Relaxed surfaces of Tb4Zr2N5 (P-3m1)

Miller indices refer to the conventional cell with roughly a = 3.4 Å, c = 16.9 Å. A slab's termination, or an adsorbate's site, needn't be the most stable one. Unless it was free, the lattice is the bulk crystal's, which may come from another functional.

A (0001) slab (5 N, 4 Tb and 2 Zr atoms), relaxed in r2SCAN:
11
Lattice="3.3873 0 0 -1.6937 2.9335 0 0 0 29.0341" pbc="T T F"
Tb 0 1.956 7.691
N 1.694 0.978 9.107
Zr 0 0 10.325
N 0 1.956 11.622
Tb 1.694 0.978 13.086
N 0 0 14.517
Tb 0 1.956 15.948
N 1.694 0.978 17.412
Zr 0 0 18.709
N 0 1.956 19.927
Tb 1.694 0.978 21.343

A (01-14) slab (25 N, 20 Tb and 10 Zr atoms), relaxed in r2SCAN:
55
Lattice="3.3873 0 0 0 20.5742 0 0 0 25.2633" pbc="T T F"
Tb 1.694 9.064 7.52
N 0 10.641 7.7
Tb 1.694 18.916 7.837
N 0 0.197 7.89
Tb 1.694 4.939 7.858
Tb 1.694 15.486 7.885
N 0 17.217 7.871
N 0 3.297 7.956
Zr 1.694 12.22 8.032
N 0 13.756 7.962
Zr 1.694 1.721 8.07
Tb 0 10.445 10.144
N 1.694 12.224 10.15
N 1.694 1.802 10.162
Tb 0 6.736 10.23
N 1.694 18.881 10.168
Zr 0 3.476 10.271
N 1.694 5.021 10.264
Zr 0 13.803 10.273
N 1.694 15.399 10.251
Tb 0 17.146 10.26
Tb 0 20.571 10.274
Tb 1.694 12.185 12.537
N 0 0 12.632
Tb 1.694 1.753 12.598
N 0 3.498 12.572
Zr 1.694 5.116 12.589
N 0 13.903 12.588
N 0 6.671 12.675
Tb 1.694 8.389 12.726
Zr 1.694 15.458 12.674
N 0 17.077 12.691
Tb 1.694 18.821 12.665
Tb 0 0.003 14.99
Tb 0 3.428 15.003
N 1.694 5.176 15.012
Zr 0 6.771 14.991
Tb 0 13.838 15.033
N 1.694 15.553 14.999
Zr 0 17.099 14.992
N 1.694 1.693 15.095
N 1.694 8.35 15.113
Tb 0 10.129 15.119
N 1.694 18.772 15.101
Zr 1.694 8.354 17.231
Zr 1.694 18.853 17.193
N 0 6.818 17.301
N 0 17.277 17.308
Tb 1.694 1.659 17.426
N 0 3.357 17.392
Tb 1.694 5.088 17.378
Tb 1.694 15.636 17.405
N 0 20.377 17.374
N 0 9.933 17.563
Tb 1.694 11.51 17.744

A (01-13) slab (20 N, 16 Tb and 8 Zr atoms), relaxed in r2SCAN:
44
Lattice="3.3873 0 0 -1.6937 19.0541 0 0 0 25.552" pbc="T T F"
Tb 1.694 9.774 7.456
N 0 11.266 7.883
Zr 1.694 12.76 8.462
N 0 14.265 8.582
Tb 1.694 15.997 8.721
N 0 17.706 8.906
Tb 0 0.346 9.094
N 1.694 2.174 9.391
Zr 0 3.645 9.763
N 1.694 5.23 9.86
Tb 0 6.864 9.897
Tb 0 10.655 10.269
N 1.694 12.444 10.554
Zr 0 14.004 10.89
N 1.694 15.599 11.048
Tb 0 17.34 11.256
N 0 0.014 11.402
Tb 1.694 1.683 11.724
N 0 3.462 11.858
Zr 1.694 5.102 12.173
N 0 6.624 12.342
Tb 1.694 8.324 12.629
Tb 1.694 12.085 12.923
N 0 13.785 13.21
Zr 1.694 15.307 13.379
N 0 16.947 13.694
Tb 1.694 18.726 13.828
N 1.694 1.341 14.15
Tb 0 3.069 14.296
N 1.694 4.81 14.504
Zr 0 6.405 14.662
N 1.694 7.965 14.998
Tb 0 9.754 15.283
Tb 0 13.545 15.655
N 1.694 15.179 15.692
Zr 0 16.764 15.789
N 1.694 18.235 16.161
Tb 1.694 1.009 16.458
N 0 2.703 16.646
Tb 1.694 4.412 16.831
N 0 6.144 16.97
Zr 1.694 7.649 17.09
N 0 9.143 17.669
Tb 1.694 10.635 18.096

A (01-12) slab (20 N, 16 Tb and 8 Zr atoms), relaxed in r2SCAN:
44
Lattice="3.3873 0 0 0 17.8894 0 0 0 28.4532" pbc="T T F"
Tb 1.694 10.431 7.415
N 0 11.801 8.056
Zr 1.694 13.148 8.908
N 0 14.617 9.26
Tb 1.694 16.284 9.647
N 0 0.051 10.094
Tb 0 10.801 10.365
Tb 1.694 1.687 10.532
N 1.694 12.488 10.926
N 0 3.425 11.11
Zr 0 13.978 11.494
Zr 1.694 4.818 11.704
N 1.694 15.528 11.89
N 0 6.346 12.052
Tb 1.694 7.945 12.333
Tb 0 17.212 12.357
N 1.694 1 12.768
Tb 1.694 11.751 13.214
Tb 0 2.592 13.342
N 0 13.394 13.749
N 1.694 4.322 13.752
Zr 1.694 14.886 14.14
Zr 0 5.89 14.313
N 1.694 7.382 14.704
N 0 16.454 14.701
Tb 1.694 0.294 15.111
Tb 0 9.025 15.239
N 0 1.886 15.686
Tb 1.694 3.564 16.097
Tb 0 12.831 16.12
N 1.694 14.429 16.402
N 0 5.248 16.563
Zr 0 15.958 16.75
Zr 1.694 6.797 16.959
N 1.694 17.35 17.344
N 0 8.288 17.527
Tb 0 1.199 17.921
Tb 1.694 9.975 18.088
N 1.694 2.836 18.36
Tb 0 4.492 18.807
N 1.694 6.159 19.193
Zr 0 7.627 19.545
N 1.694 8.975 20.397
Tb 0 10.345 21.039
